Relaxed structures from a DFT study of one H2O molecule in fluorosilicate glass (SiOF) with 7% F (modelled as Si36F8O68)

They can include metastable forms, forms that only their symmetry keeps from distorting, and reference structures, such as a clean host or a free molecule. Many lattices were held, and may come from another functional. Learned potentials proposed many of the starting structures, and made any amorphous part.

A cell of the film with one added H2O (8 F, 2 H, 69 O and 36 Si atoms), relaxed in r2SCAN+rVV10:
115
Lattice="12.0532 0.0236 -0.2607 0.0233 12.0602 -0.1696 -0.2632 -0.1715 11.6149" pbc="T T T"
Si 4.06 11.312 -0.103
O 3.234 7.348 0.012
O 10.884 2.62 0.1
O 8.913 0.917 0.447
O 11.153 8.558 0.405
O 5.549 11.064 0.508
O 6.989 7.169 0.6
O 3.447 2.593 0.89
O 3.102 0.034 1.126
Si 4.607 3.726 1.055
Si 9.852 1.998 1.198
O 3.915 5.145 1.258
Si 3.326 6.624 1.442
O 8.856 3.101 1.826
Si 2.888 1.437 1.886
O 9.063 8.131 1.889
Si 10.636 8.469 1.943
O 1.825 6.624 2.009
Si 7.825 7.112 1.992
Si 6.023 11.268 2.03
O 1.338 1.625 2.243
O 8.367 5.613 2.219
O 10.756 1.334 2.342
F 7.381 10.5 2.258
O 5.478 3.312 2.372
O 6.227 0.767 2.545
O 4.289 7.374 2.51
O 10.959 9.921 2.588
O 11.485 7.283 2.652
Si 8.856 4.275 2.936
O 4.848 10.651 2.933
Si 5.357 1.95 3.247
O 6.815 7.461 3.209
Si 0.156 1.363 3.311
O 3.791 1.505 3.253
Si 0.869 6.639 3.297
O 10.347 4.404 3.514
O 0.769 5.108 3.801
Si 5.306 7.383 3.769
O 0.356 11.969 3.814
Si 11.422 10.741 3.898
O 7.892 3.892 4.181
Si 11.751 4.155 4.243
O 2.649 9.826 4.203
Si 4.239 10.094 4.302
O 0.158 2.587 4.377
O 1.52 7.495 4.507
O 9.459 8.211 4.606
O 10.13 11.364 4.645
O 5.973 2.188 4.722
O 4.99 8.704 4.653
O 5.088 6.125 4.781
H 8.649 8.7 4.811
O 8.537 1.431 4.924
Si 7.479 2.644 5.101
Si 1.615 8.98 5.138
O 0.193 9.735 5.141
H 9.911 8.047 5.443
O 4.5 11.176 5.463
F 7.367 10.057 5.554
Si 9.524 0.458 5.756
O 11.633 4.571 5.804
F 11.441 7.152 6.224
F 10.693 1.333 6.363
Si 4.806 5.923 6.363
F 7.49 3.054 6.626
O 3.71 4.724 6.606
O 2.133 8.874 6.662
O 8.762 11.841 6.819
O 4.181 7.248 7.028
Si 7.586 10.758 6.973
O 6.174 5.573 7.134
Si -0.103 5.746 7.085
Si 4.672 11.208 7.06
O 1.477 5.929 7.351
O 6.232 11.524 7.383
Si 3.362 8.488 7.636
O 4.344 9.774 7.725
O 3.695 0.306 7.808
Si 2.589 4.827 7.766
O 8 9.584 7.996
O 1.766 3.473 8.087
O 8.54 5.545 8.207
O 11.186 5.514 8.2
Si 6.96 5.362 8.524
O 6.634 3.909 9.147
F 3.35 5.273 9.091
Si 9.868 5.541 9.123
O 2.867 8.129 9.127
O 11.705 2.499 9.233
Si 3.576 1.003 9.258
O 4.507 2.325 9.261
Si 1.227 2.769 9.447
O 2.043 1.395 9.595
O 9.26 1.615 9.646
O 6.578 6.47 9.625
Si 8.401 9.797 9.563
O 9.972 9.48 9.781
O 8.04 11.338 9.857
Si 5.823 2.857 10.046
O 9.845 4.207 10.015
Si 10.374 2.691 10.129
O 9.934 6.84 10.082
F 0.113 8.114 10.056
O 4.055 -0.057 10.357
O 6.744 1.574 10.394
Si 10.726 8.208 10.446
Si 8.149 0.798 10.516
O 7.595 8.782 10.501
F 1.533 3.768 10.644
Si 3.461 8.32 10.618
O 5.068 8.311 10.587
Si 6.503 7.62 10.742
O 3.026 9.774 11.176
O 5.328 3.583 11.401

A cell of the film with one added H2O (8 F, 2 H, 69 O and 36 Si atoms), relaxed in r2SCAN+rVV10:
115
Lattice="12.0532 0.0236 -0.2607 0.0233 12.0602 -0.1696 -0.2632 -0.1715 11.6149" pbc="T T T"
O 11.009 2.516 -0.068
Si 3.868 11.369 -0.109
O 5.803 3.681 -0.037
O 3.19 7.298 0.096
O 8.983 0.912 0.389
O 5.386 11.365 0.433
O 11.268 8.273 0.498
O 7.092 7.028 0.731
O 3.567 2.637 0.988
O 2.884 0.126 1.076
Si 9.976 1.992 1.073
Si 4.768 3.713 1.191
O 4.137 5.17 1.336
Si 3.417 6.591 1.528
O 9.02 3.158 1.649
F 7.307 10.365 1.652
Si 2.933 1.487 1.936
Si 6.024 11.265 1.908
Si 10.772 8.303 2.027
Si 7.88 7.009 2.141
O 9.203 7.937 2.135
O 1.956 6.453 2.186
O 10.853 1.362 2.26
O 1.435 1.84 2.388
O 5.577 3.265 2.535
O 8.254 5.486 2.484
O 4.365 7.427 2.549
O 6.376 0.707 2.554
O 11.045 9.806 2.575
O 11.634 7.207 2.841
O 4.863 10.595 2.81
Si 8.957 4.129 2.935
O 3.914 1.37 3.248
Si 0.204 1.389 3.322
Si 5.479 1.838 3.312
O 6.887 7.532 3.306
O 10.467 4.413 3.41
Si 1.02 6.555 3.485
H 8.215 11.107 3.665
O 0.467 11.938 3.675
Si 5.363 7.443 3.826
Si 11.547 10.72 3.809
O 0.876 5.051 4.066
O 7.411 10.843 4.138
O 8.172 3.442 4.164
O 2.713 9.839 4.224
H 7.458 9.872 4.151
Si 4.299 10.146 4.246
Si 11.747 4.101 4.327
O 0.079 2.506 4.498
O 10.223 11.388 4.454
O 1.682 7.491 4.625
O 5.075 8.789 4.675
O 6.077 2.007 4.805
O 5.129 6.196 4.841
O 0.269 9.742 5.114
Si 1.705 9.006 5.198
Si 7.573 2.433 5.254
O 4.56 11.245 5.388
O 8.55 1.177 5.46
Si 9.644 0.101 5.923
O 11.446 4.506 5.864
F 7.702 8.975 5.872
F 11.224 7.102 5.996
Si 4.77 6.006 6.411
F 10.839 0.858 6.627
F 7.466 3.163 6.649
O 3.621 4.852 6.573
Si 11.783 5.82 6.741
O 2.146 8.983 6.752
O 9.116 11.053 6.774
Si 4.954 11.173 6.949
O 4.16 7.348 7.047
Si 7.826 10.113 6.977
O 6.56 11.093 7.069
O 6.079 5.616 7.25
O 1.317 6.031 7.209
Si 2.437 4.959 7.666
Si 3.398 8.598 7.707
O 4.386 9.873 7.721
O 4.332 0.446 7.781
O 1.643 3.584 7.915
O 11.086 5.662 8.162
O 8.448 5.545 8.279
O 8.028 9.224 8.299
Si 6.876 5.387 8.626
O 2.068 1.294 8.988
O 11.712 2.399 9.025
F 3.113 5.399 9.036
Si 3.649 0.973 9.138
Si 9.812 5.519 9.125
Si 1.234 2.651 9.168
O 6.549 3.921 9.216
O 2.989 8.231 9.225
O 9.276 1.523 9.546
O 4.421 2.338 9.535
O 6.529 6.5 9.744
Si 8.421 9.696 9.791
O 9.889 4.114 9.898
O 8.05 11.258 9.884
Si 10.422 2.596 9.973
Si 5.839 2.825 10.149
F 0.089 7.986 10.069
O 9.997 9.426 10.058
O 3.743 11.873 10.062
O 9.875 6.756 10.17
O 6.771 1.511 10.322
Si 8.179 0.739 10.469
F 1.647 3.41 10.501
Si 10.743 8.074 10.54
Si 3.473 8.318 10.77
O 7.611 8.758 10.805
Si 6.517 7.583 10.935
O 5.081 8.295 10.888
O 2.968 9.727 11.377

A cell of the film with one added H2O (8 F, 2 H, 69 O and 36 Si atoms), relaxed in r2SCAN+rVV10:
115
Lattice="11.7977 -0.0413 0.3888 -0.0411 11.6705 -0.2597 0.3926 -0.262 12.277" pbc="T T T"
Si 7.189 6.914 0.225
O 0.204 0.338 0.264
Si 2.573 4.021 0.33
O 3.942 4.925 0.352
Si 5.692 9.432 0.372
O 2.964 2.486 0.707
O 9.686 4.211 0.889
O 6.194 7.992 0.876
O 6.681 10.572 0.936
Si 2.698 9.139 1.047
O 4.214 9.633 0.959
Si 6.517 0.497 1.128
O 4.933 0.788 1.231
O 9.586 0.934 1.239
O 1.491 4.549 1.4
O 8.128 6.32 1.382
O 1.813 10.45 1.353
Si 0.38 11.16 1.352
Si 3.971 1.916 1.832
Si 8.65 4.904 1.919
F 10.551 7.508 1.936
O 11.005 10.017 1.947
O 7.322 3.976 2.053
O 2.501 8.033 2.202
O 7.304 1.148 2.39
O 4.878 3.133 2.382
Si 8.898 1.139 2.667
F 0.338 0.496 2.836
Si 10.735 8.754 2.911
Si 6.034 4.024 3.015
Si 1.225 4.57 3.005
O 3.139 1.36 3.108
F 5.536 5.523 3.109
O 9.413 2.434 3.43
O 9.347 5.029 3.377
O 0.226 8.527 3.447
O 1.193 6.101 3.479
Si 1.597 7.655 3.478
F 9.252 -0.07 3.621
O 2.399 3.79 3.798
O 11.633 3.807 3.767
O 9.426 8.9 3.819
Si 10.059 3.751 4.095
Si 2.781 2.32 4.372
O 6.375 3.509 4.507
O 2.406 8.003 4.822
O 7.622 10.334 5.118
O 6.325 0.988 5.246
O 1.556 1.729 5.198
O 4.079 2.439 5.332
Si 8.801 9.249 5.263
Si 5.679 2.449 5.504
O 9.77 3.713 5.674
F 8.175 7.92 5.847
F 5.15 10.502 5.793
Si 6.524 11.282 5.8
O 0.24 11.345 5.861
O 9.923 9.752 6.3
Si 2.035 8.268 6.364
Si 0.733 1.188 6.458
O 0.497 8.758 6.451
O 3.022 9.395 6.946
F 5.969 2.897 6.991
Si 11.366 10.026 6.976
O 11.269 2.101 7.12
Si 9.906 2.96 7.099
O 2.217 6.899 7.204
O 8.671 1.947 7.359
O 6.959 -0.034 7.574
O 1.658 1.223 7.77
O 9.908 4.074 8.254
Si 3.722 9.906 8.301
Si 7.951 0.931 8.4
Si 1.692 6.04 8.457
O 5.232 9.337 8.495
O 11.214 10.364 8.548
O 3.77 -0.158 8.59
O 2.539 4.669 8.55
O 11.928 5.703 8.669
Si 2.736 1.025 8.931
O 9.051 0.03 9.145
O 3.577 2.365 9.186
Si 10.487 5.229 9.215
O 9.477 6.486 9.171
O 7.1 7.612 9.284
O 7.097 1.71 9.527
Si 9.954 10.57 9.541
O 9.165 9.171 9.636
O 2.839 9.346 9.558
Si 3.327 3.868 9.705
Si 5.771 8.411 9.714
O 1.945 6.852 9.848
Si 8.633 7.671 9.865
O 4.755 4.564 10.057
F 1.939 0.653 10.247
O 4.524 7.443 10.163
Si 2.99 7.961 10.388
O 10.7 4.573 10.691
O 6.095 9.313 11.03
O 10.448 11.15 10.958
Si 7.345 2.114 11.066
O 8.71 2.964 11.143
O 2.425 3.822 11.077
H 12.109 7.326 11.215
O 11.303 7.863 11.211
Si 5.501 4.492 11.503
O 8.556 7.386 11.457
O 11.14 2.063 11.634
O 6.122 3 11.626
Si 10.181 3.38 11.65
O 6.692 5.547 11.716
O 2.638 8.186 11.935
O 7.461 0.796 11.994
H 10.857 7.671 12.047
Si 11.014 0.569 12.275

A cell of the film with one added H2O (8 F, 2 H, 69 O and 36 Si atoms), relaxed in r2SCAN+rVV10:
115
Lattice="11.7977 -0.0413 0.3888 -0.0411 11.6705 -0.2597 0.3926 -0.262 12.277" pbc="T T T"
Si 7.198 6.903 0.222
O 0.205 0.342 0.253
Si 2.548 3.998 0.343
Si 5.73 9.455 0.347
O 3.906 4.922 0.366
O 2.968 2.468 0.71
O 9.669 4.206 0.852
O 6.234 8.019 0.854
O 4.24 9.658 0.896
O 6.71 10.59 0.932
Si 2.722 9.185 1.049
Si 6.54 0.515 1.154
O 9.563 0.836 1.219
O 4.955 0.794 1.26
Si 0.398 11.174 1.347
O 1.457 4.498 1.414
O 8.117 6.308 1.388
O 1.854 10.511 1.351
Si 3.978 1.918 1.843
Si 8.649 4.889 1.906
O 11.049 10.004 1.93
O 7.319 3.957 2.032
F 10.594 7.477 1.959
O 2.563 8.114 2.238
O 7.33 1.146 2.424
O 4.871 3.15 2.384
Si 8.932 1.13 2.659
F 0.331 0.516 2.825
Si 10.766 8.74 2.897
Si 6.041 4.028 3.005
Si 1.236 4.59 3.026
O 3.156 1.365 3.124
F 5.564 5.535 3.1
O 9.507 2.454 3.31
O 9.331 5.017 3.368
O 1.28 6.133 3.434
O 0.258 8.559 3.45
Si 1.631 7.691 3.48
F 9.297 -0.035 3.665
O 2.415 3.8 3.807
O 9.438 8.925 3.781
O 11.647 3.866 3.855
Si 10.064 3.755 4.091
Si 2.795 2.334 4.38
O 6.384 3.517 4.499
O 2.41 8.028 4.847
O 7.63 10.356 5.102
O 6.324 0.999 5.248
O 1.57 1.731 5.195
Si 8.808 9.268 5.217
O 4.088 2.457 5.349
Si 5.689 2.465 5.504
O 9.656 3.573 5.634
F 5.143 10.489 5.741
O 10.583 6.383 5.84
F 8.147 7.945 5.803
O 0.286 11.306 5.82
Si 6.509 11.281 5.783
H 9.644 6.469 6.059
O 9.927 9.738 6.277
Si 0.742 1.161 6.435
Si 2.034 8.273 6.385
H 11.043 6.974 6.455
O 0.473 8.727 6.489
Si 11.366 10.026 6.949
F 5.999 2.92 6.986
O 2.986 9.425 6.973
O 11.246 2.034 7.082
Si 9.883 2.89 7.075
O 2.224 6.907 7.222
O 8.666 1.881 7.422
O 6.907 -0.059 7.571
O 1.649 1.204 7.76
O 9.931 4.042 8.193
Si 3.702 9.916 8.327
Si 7.894 0.881 8.431
Si 1.687 6.054 8.481
O 5.209 9.33 8.496
O 11.187 10.417 8.506
O 3.768 -0.149 8.614
O 2.511 4.67 8.568
O 11.921 5.733 8.667
Si 2.724 1.032 8.929
O 9.47 6.44 9.139
O 8.941 -0.066 9.2
O 3.561 2.375 9.176
Si 10.494 5.183 9.17
O 7.09 7.615 9.257
O 7.039 1.674 9.547
Si 9.941 10.537 9.53
O 9.276 9.072 9.638
O 2.826 9.361 9.588
Si 3.302 3.869 9.718
Si 5.765 8.42 9.718
Si 8.617 7.616 9.84
O 1.939 6.87 9.859
O 4.724 4.578 10.071
F 1.916 0.669 10.242
O 4.52 7.478 10.218
Si 2.968 7.972 10.421
O 10.706 4.526 10.642
O 10.475 11.091 10.941
O 6.165 9.334 11.003
Si 7.315 2.124 11.07
O 8.674 2.989 11.095
O 2.403 3.795 11.088
O 8.58 7.313 11.422
Si 5.467 4.501 11.519
O 11.078 2.022 11.613
O 6.092 3.009 11.63
Si 10.154 3.363 11.62
O 6.658 5.555 11.732
O 7.473 0.833 12.024
O 2.607 8.214 11.964
Si 11 0.53 12.263

A cell of the film with one added H2O (8 F, 2 H, 69 O and 36 Si atoms), relaxed in r2SCAN+rVV10:
115
Lattice="11.7977 -0.0413 0.3888 -0.0411 11.6705 -0.2597 0.3926 -0.262 12.277" pbc="T T T"
Si 7.218 6.896 0.23
O 0.187 0.347 0.266
Si 2.569 4.018 0.329
O 3.932 4.932 0.352
Si 5.692 9.402 0.396
O 2.97 2.492 0.736
O 9.705 4.182 0.905
O 6.233 7.974 0.891
O 4.223 9.582 0.996
O 6.665 10.556 0.959
Si 2.691 9.129 1.057
Si 6.492 0.478 1.16
O 9.557 0.966 1.198
O 4.911 0.774 1.311
O 1.829 10.473 1.286
Si 0.387 11.151 1.34
O 1.468 4.541 1.378
O 8.148 6.295 1.384
Si 3.972 1.941 1.868
Si 8.671 4.886 1.929
O 11.025 9.995 1.921
F 10.574 7.477 1.99
O 7.338 3.959 2.064
O 2.428 7.997 2.17
O 7.301 1.128 2.407
O 4.885 3.155 2.407
Si 8.9 1.132 2.645
F 0.36 0.477 2.833
Si 10.737 8.752 2.913
Si 6.048 4.051 3.019
Si 1.183 4.593 2.978
F 5.569 5.557 3.074
O 3.131 1.42 3.165
O 9.403 2.412 3.438
O 9.355 5.009 3.391
O 1.065 6.122 3.42
Si 1.553 7.66 3.474
O 0.208 8.574 3.495
H 2.989 11.274 3.496
F 9.298 -0.092 3.56
O 11.632 3.761 3.757
O 2.389 3.868 3.789
O 9.407 8.929 3.795
O 2.878 10.399 3.9
Si 10.062 3.724 4.099
Si 2.759 2.42 4.408
O 6.369 3.567 4.527
H 3.6 10.297 4.535
O 2.385 7.845 4.835
O 7.677 10.453 5.11
O 1.53 1.826 5.225
Si 8.808 9.309 5.239
O 6.267 1.045 5.257
O 4.057 2.539 5.368
Si 5.659 2.521 5.528
O 9.77 3.682 5.679
F 5.19 10.49 5.729
F 8.109 8.021 5.834
Si 6.529 11.34 5.787
O 0.243 11.386 5.847
O 9.954 9.756 6.273
Si 2.048 8.222 6.356
Si 0.729 1.221 6.473
O 0.54 8.795 6.463
O 3.102 9.322 6.886
Si 11.392 10.051 6.949
F 5.972 2.959 7.012
Si 9.883 2.95 7.115
O 11.254 2.109 7.182
O 2.197 6.882 7.243
O 8.654 1.928 7.373
O 6.894 0.001 7.579
O 1.666 1.238 7.775
O 9.842 4.08 8.255
Si 3.721 9.858 8.274
O 3.705 11.467 8.288
Si 7.912 0.931 8.416
Si 1.691 5.997 8.484
O 5.24 9.333 8.514
O 11.203 10.4 8.521
O 2.557 4.633 8.55
O 11.934 5.623 8.667
Si 2.747 0.997 8.924
O 8.984 -0.014 9.147
O 3.608 2.325 9.191
Si 10.48 5.204 9.213
O 9.533 6.514 9.183
O 7.107 7.616 9.287
O 2.805 9.285 9.498
Si 9.949 10.577 9.523
O 7.08 1.718 9.552
Si 3.348 3.833 9.703
Si 5.761 8.394 9.729
O 9.239 9.138 9.672
O 1.926 6.803 9.873
Si 8.632 7.661 9.869
O 4.771 4.538 10.059
F 1.957 0.613 10.242
O 4.513 7.423 10.154
Si 2.966 7.925 10.38
O 10.662 4.564 10.694
O 10.459 11.157 10.935
Si 7.325 2.1 11.098
O 2.441 3.78 11.07
O 6.094 9.28 11.052
O 8.704 2.924 11.183
Si 5.501 4.492 11.514
O 8.589 7.354 11.452
O 11.156 2.065 11.607
O 6.115 2.999 11.664
Si 10.178 3.366 11.661
O 6.699 5.543 11.718
O 2.65 8.209 11.92
O 7.404 0.771 12.012
Si 11.012 0.579 12.259

A cell of the film with one added H2O (8 F, 2 H, 69 O and 36 Si atoms), relaxed in r2SCAN+rVV10:
115
Lattice="11.7977 -0.0413 0.3888 -0.0411 11.6705 -0.2597 0.3926 -0.262 12.277" pbc="T T T"
O 0.198 0.31 0.248
Si 7.22 6.896 0.219
Si 2.587 4.038 0.342
O 3.959 4.94 0.358
Si 5.704 9.413 0.385
O 2.971 2.504 0.73
O 9.691 4.196 0.887
O 6.208 7.962 0.863
O 4.196 9.603 0.878
Si 2.683 9.129 1.025
O 6.67 10.559 0.966
Si 6.505 0.481 1.159
O 9.574 0.914 1.208
O 4.925 0.788 1.282
Si 0.376 11.139 1.341
O 1.508 4.578 1.411
O 8.136 6.307 1.394
O 1.821 10.453 1.352
Si 3.969 1.931 1.862
Si 8.665 4.893 1.924
O 11.014 9.98 1.914
F 10.586 7.452 1.992
O 7.332 3.969 2.065
O 2.503 8.036 2.198
O 7.316 1.139 2.403
O 4.879 3.153 2.401
Si 8.913 1.123 2.648
F 0.319 0.477 2.822
Si 10.734 8.737 2.906
Si 6.043 4.038 3.02
Si 1.228 4.601 3.013
O 3.129 1.396 3.141
F 5.558 5.552 3.085
H 5.578 7.807 3.218
O 9.446 2.42 3.397
O 9.355 5.011 3.385
O 1.177 6.13 3.491
Si 1.592 7.681 3.476
O 0.231 8.567 3.464
F 9.293 -0.082 3.595
O 5.61 8.69 3.61
O 2.41 3.838 3.814
O 11.648 3.815 3.773
O 9.415 8.908 3.798
Si 10.074 3.73 4.089
H 4.925 8.693 4.292
Si 2.771 2.366 4.396
O 6.359 3.559 4.528
O 2.429 8.026 4.811
O 7.676 10.44 5.133
O 6.292 1.032 5.244
O 1.529 1.788 5.206
Si 8.79 9.287 5.234
O 4.06 2.489 5.367
Si 5.662 2.494 5.523
O 9.769 3.657 5.664
F 5.155 10.502 5.749
F 8.123 7.988 5.839
O 0.275 11.344 5.837
Si 6.51 11.318 5.779
O 9.95 9.741 6.26
Si 2.046 8.251 6.362
Si 0.733 1.193 6.46
O 0.519 8.766 6.466
Si 11.378 10.032 6.944
F 5.97 2.941 7.007
O 3.062 9.347 6.955
Si 9.884 2.924 7.1
O 11.244 2.062 7.158
O 2.201 6.855 7.159
O 8.647 1.918 7.372
O 6.873 -0.002 7.573
O 1.672 1.231 7.761
O 9.872 4.061 8.235
Si 3.728 9.892 8.315
Si 7.897 0.917 8.407
Si 1.695 6.016 8.44
O 5.239 9.333 8.523
O 11.196 10.4 8.51
O 3.764 -0.172 8.579
O 2.559 4.655 8.551
O 11.935 5.643 8.645
Si 2.739 1.016 8.929
O 8.967 -0.034 9.137
O 3.582 2.35 9.206
Si 10.492 5.19 9.198
O 9.522 6.484 9.183
O 7.1 7.597 9.284
O 7.075 1.705 9.549
Si 9.939 10.564 9.512
O 2.832 9.348 9.567
Si 3.34 3.86 9.714
Si 5.773 8.402 9.74
O 9.244 9.116 9.652
O 1.932 6.862 9.801
Si 8.63 7.643 9.86
O 4.772 4.552 10.061
F 1.928 0.632 10.234
O 4.513 7.457 10.204
Si 2.958 7.952 10.39
O 10.691 4.539 10.674
O 10.454 11.145 10.922
O 6.162 9.296 11.038
Si 7.334 2.092 11.091
O 2.441 3.827 11.088
O 8.71 2.923 11.16
O 8.597 7.353 11.448
Si 5.516 4.487 11.508
O 11.152 2.049 11.626
O 6.122 2.992 11.654
Si 10.182 3.358 11.651
O 6.722 5.529 11.705
O 2.57 8.177 11.93
O 7.432 0.772 12.014
Si 11.015 0.553 12.256

A cell of the film with one added H2O (8 F, 2 H, 69 O and 36 Si atoms), relaxed in r2SCAN+rVV10:
115
Lattice="11.7977 -0.0413 0.3888 -0.0411 11.6705 -0.2597 0.3926 -0.262 12.277" pbc="T T T"
O 0.236 0.264 0.201
Si 7.242 6.931 0.23
Si 2.599 4.031 0.338
O 3.972 4.929 0.365
Si 5.748 9.461 0.396
O 2.979 2.496 0.721
O 9.712 4.195 0.879
O 6.259 8.019 0.884
O 6.759 10.598 0.924
O 4.289 9.668 1.029
Si 6.587 0.522 1.096
O 4.999 0.807 1.135
Si 2.763 9.2 1.122
O 9.642 0.876 1.25
Si 0.422 11.169 1.342
O 1.484 4.596 1.353
O 8.176 6.326 1.379
O 1.883 10.519 1.418
Si 4.033 1.902 1.793
Si 8.696 4.91 1.915
F 10.606 7.476 1.959
O 11.094 9.989 1.976
O 7.366 3.988 2.058
O 4.946 3.116 2.335
O 2.563 8.094 2.276
O 7.354 1.173 2.37
Si 8.946 1.137 2.665
F 0.315 0.576 2.757
Si 10.786 8.719 2.922
Si 6.067 4.021 3
Si 1.275 4.56 2.966
O 3.266 1.282 3.074
F 5.551 5.515 3.093
O 9.479 2.442 3.397
O 9.39 5.036 3.373
O 1.356 6.068 3.523
Si 1.656 7.649 3.528
O 0.251 8.462 3.493
F 9.272 -0.058 3.646
O 2.471 3.694 3.611
O 11.676 3.84 3.759
O 9.466 8.908 3.811
Si 10.106 3.757 4.085
Si 2.809 2.263 4.294
O 6.374 3.505 4.5
O 2.427 8.007 4.894
O 1.559 1.608 5.021
O 7.637 10.333 5.108
O 6.308 0.972 5.195
Si 8.831 9.262 5.248
O 4.063 2.434 5.312
Si 5.666 2.431 5.474
O 9.788 3.694 5.657
H 1.914 5.029 5.753
F 8.219 7.932 5.847
F 5.16 10.479 5.772
O 0.351 11.274 5.827
Si 6.523 11.279 5.768
O 1.459 4.266 6.135
Si 0.784 1.151 6.338
O 9.947 9.784 6.286
Si 2.042 8.307 6.426
O 0.483 8.726 6.512
H 1.968 4.07 6.939
O 11.266 1.978 7.015
F 5.96 2.858 6.967
O 2.99 9.473 6.998
Si 11.39 10.028 6.967
Si 9.968 2.925 7.067
O 2.273 6.965 7.299
O 8.706 1.956 7.386
O 6.94 0.003 7.536
O 1.761 1.309 7.61
O 10.062 4.035 8.224
Si 7.941 0.936 8.385
Si 3.713 9.962 8.351
O 5.222 9.381 8.526
O 11.222 10.442 8.521
O 3.778 -0.102 8.627
O 2.536 4.754 8.624
Si 1.688 6.138 8.554
O 11.925 5.843 8.747
Si 2.74 1.102 8.853
O 8.977 -0.033 9.144
O 3.587 2.435 9.129
Si 10.524 5.21 9.216
O 9.44 6.414 9.188
O 7.093 7.653 9.284
O 7.098 1.726 9.515
Si 9.95 10.564 9.512
O 9.29 9.092 9.606
O 2.846 9.411 9.622
Si 3.358 3.911 9.728
Si 5.766 8.45 9.74
Si 8.627 7.642 9.847
O 1.934 6.934 9.939
F 1.84 0.774 10.116
O 4.789 4.595 10.073
O 4.521 7.489 10.201
Si 2.994 8.026 10.459
O 10.762 4.549 10.684
O 10.439 11.122 10.94
Si 7.382 2.138 11.045
O 8.74 3.001 11.094
O 2.458 3.817 11.086
O 6.117 9.343 11.052
O 8.6 7.39 11.441
Si 5.536 4.511 11.52
O 11.141 2.029 11.629
O 6.161 3.018 11.624
Si 10.213 3.369 11.641
O 6.721 5.572 11.731
O 7.553 0.825 11.972
O 2.685 8.267 12.01
Si 11.034 0.53 12.259

A cell of the film with one added H2O (8 F, 2 H, 69 O and 36 Si atoms), relaxed in r2SCAN+rVV10:
115
Lattice="11.7977 -0.0413 0.3888 -0.0411 11.6705 -0.2597 0.3926 -0.262 12.277" pbc="T T T"
Si 7.188 6.895 0.239
O 0.165 0.296 0.276
Si 2.553 4.039 0.339
O 3.929 4.933 0.363
Si 5.657 9.401 0.388
O 2.932 2.499 0.703
O 9.635 4.165 0.883
O 6.19 7.971 0.889
O 4.174 9.578 0.966
O 6.624 10.555 0.958
Si 6.457 0.479 1.138
Si 2.65 9.111 1.063
O 9.529 0.874 1.219
O 4.875 0.773 1.252
O 1.477 4.571 1.413
O 8.109 6.293 1.401
O 1.784 10.434 1.38
Si 0.338 11.118 1.366
Si 3.917 1.914 1.841
Si 8.616 4.867 1.925
O 10.978 9.952 1.928
F 10.555 7.424 1.994
O 7.279 3.952 2.056
O 2.452 8.009 2.221
O 7.261 1.136 2.386
O 4.832 3.123 2.398
Si 8.855 1.097 2.652
F 0.262 0.445 2.853
Si 10.699 8.704 2.913
Si 6.004 3.988 3.037
Si 1.196 4.569 3.016
O 3.061 1.364 3.101
F 5.525 5.499 3.149
F 9.155 11.552 3.342
O 9.407 2.383 3.403
O 9.313 4.976 3.384
O 1.141 6.094 3.515
Si 1.547 7.646 3.5
O 0.185 8.531 3.482
O 2.375 3.799 3.808
O 11.61 3.783 3.758
O 9.379 8.873 3.805
Si 10.038 3.698 4.086
Si 2.734 2.322 4.378
O 6.36 3.453 4.512
O 2.372 7.997 4.839
O 7.57 10.312 5.112
O 1.482 1.759 5.189
H 4.764 5.955 5.214
Si 8.763 9.241 5.248
O 6.272 0.966 5.254
O 4.029 2.373 5.338
Si 5.625 2.435 5.526
O 9.746 3.629 5.664
F 5.098 10.463 5.781
O 0.25 11.323 5.846
Si 6.465 11.257 5.793
O 4.548 5.337 5.926
F 8.158 7.915 5.863
O 9.896 9.769 6.264
H 3.768 5.71 6.36
Si 1.985 8.256 6.379
Si 0.706 1.176 6.458
O 0.447 8.741 6.475
F 5.927 2.834 7.021
O 2.972 9.366 6.987
Si 11.331 10.027 6.954
Si 9.856 2.902 7.103
O 11.217 2.042 7.17
O 2.163 6.857 7.183
O 8.624 1.891 7.376
O 6.892 -0.077 7.575
O 1.657 1.22 7.751
O 9.841 4.046 8.233
Si 3.681 9.897 8.332
Si 7.871 0.892 8.408
Si 1.638 6.027 8.471
O 5.186 9.312 8.516
O 11.156 10.393 8.519
O 3.743 -0.167 8.603
O 2.529 4.684 8.563
O 11.886 5.644 8.659
Si 2.714 1.026 8.93
O 8.943 -0.025 9.182
O 3.549 2.366 9.197
Si 10.445 5.171 9.206
O 9.469 6.461 9.203
O 7.056 7.592 9.301
O 7.021 1.683 9.53
Si 9.905 10.551 9.531
O 9.204 9.103 9.649
O 2.8 9.361 9.599
Si 3.315 3.873 9.714
Si 5.715 8.381 9.735
O 1.86 6.888 9.824
Si 8.586 7.633 9.873
O 4.748 4.557 10.066
F 1.897 0.655 10.236
O 4.456 7.43 10.186
Si 2.916 7.955 10.405
O 10.659 4.512 10.677
O 10.436 11.103 10.947
O 6.066 9.28 11.045
Si 7.292 2.08 11.068
O 8.676 2.899 11.129
O 2.409 3.844 11.084
Si 5.487 4.487 11.514
O 8.558 7.36 11.464
O 11.107 2.019 11.638
O 6.095 2.99 11.643
Si 10.139 3.33 11.649
O 6.687 5.535 11.719
O 7.39 0.76 11.993
O 2.564 8.173 11.953
Si 10.98 0.526 12.276
